Relaxed crystal structures

Ag2HgSiSeS3 (Pmn21), relaxed in HSE06:
{"group": "Pmn2_1", "cell": {"a": 7.753, "b": 7.205, "c": 6.706}, "sites": [["Ag", "4b", 0.2422, 0.3428, 0], ["Hg", "2a", 0, 0.8705, 0.9813], ["Si", "2a", 0, 0.1797, 0.4835], ["S", "4b", 0.2246, 0.3222, 0.3779], ["S", "2a", 0, 0.1809, 0.8016], ["Se", "2a", 0, 0.8804, 0.3741]]}

Li2HgSiSe4 (I-42m), relaxed in HSE06:
{"group": "I-42m", "cell": {"a": 5.755, "c": 11.584}, "sites": [["Hg", "2a", 0, 0, 0], ["Si", "2b", 0, 0, 0.5], ["Li", "4d", 0, 0.5, 0.25], ["Se", "8i", 0.281, 0.281, 0.1226]]}

Ag2HgSiSe2S2 (C2), relaxed in HSE06:
{"group": "C2", "cell": {"a": 13.144, "b": 5.695, "c": 5.704, "beta": 115.04}, "sites": [["Ag", "4c", 0.2494, 0, 0.2841], ["Hg", "2a", 0, 0.5297, 0], ["Si", "2b", 0, 0.0294, 0.5], ["Se", "4c", 0.1204, 0.7982, 0.831], ["S", "4c", 0.1063, 0.2335, 0.3823]]}
